Relaxed crystal structures

Be2HfF8 (I-4), relaxed in r2SCAN:
{"group": "I-4", "cell": {"a": 4.692, "c": 10.241}, "sites": [["Be", "2a", 0, 0, 0], ["Be", "2c", 0, 0.5, 0.25], ["Hf", "2d", 0, 0.5, 0.75], ["F", "8g", 0.1229, 0.2503, 0.9144], ["F", "8g", 0.154, 0.7582, 0.3172]]}

SrHfF6 (Cmme), relaxed in r2SCAN:
{"group": "Cmme", "cell": {"a": 7.503, "b": 10.919, "c": 5.326}, "sites": [["Hf", "4a", 0.25, 0, 0], ["Sr", "4g", 0, 0.25, 0.5473], ["F", "16o", 0.189, 0.1277, 0.2608], ["F", "8m", 0, 0.0759, 0.8472]]}

AlHfF7 (Cmme), relaxed in r2SCAN:
{"group": "Cmme", "cell": {"a": 7.051, "b": 11.634, "c": 4.946}, "sites": [["Hf", "4a", 0.25, 0, 0], ["Al", "4f", 0.25, 0.25, 0.5], ["F", "4g", 0, 0.25, 0.5958], ["F", "16o", 0.1941, 0.1399, 0.2529], ["F", "8m", 0, 0.0452, 0.7935]]}

GaHfF7 (Cmme), relaxed in r2SCAN:
{"group": "Cmme", "cell": {"a": 7.149, "b": 11.8, "c": 5.046}, "sites": [["Hf", "4a", 0.25, 0, 0], ["Ga", "4f", 0.25, 0.25, 0.5], ["F", "4g", 0, 0.25, 0.6123], ["F", "16o", 0.1889, 0.1358, 0.2493], ["F", "8m", 0, 0.0484, 0.8033]]}

GaHfF7 (C2/m), relaxed in r2SCAN:
{"group": "C2/m", "cell": {"a": 11.791, "b": 7.148, "c": 5.041, "beta": 89.83}, "sites": [["Hf", "4g", 0, 0.25, 0], ["Ga", "4f", 0.25, 0.25, 0.5], ["F", "4i", 0.2529, 0, 0.6123], ["F", "4i", 0.052, 0, 0.808], ["F", "4i", 0.5444, 0, 0.2018], ["F", "8j", 0.1309, 0.1887, 0.2625], ["F", "8j", 0.1408, 0.3107, 0.7641]]}
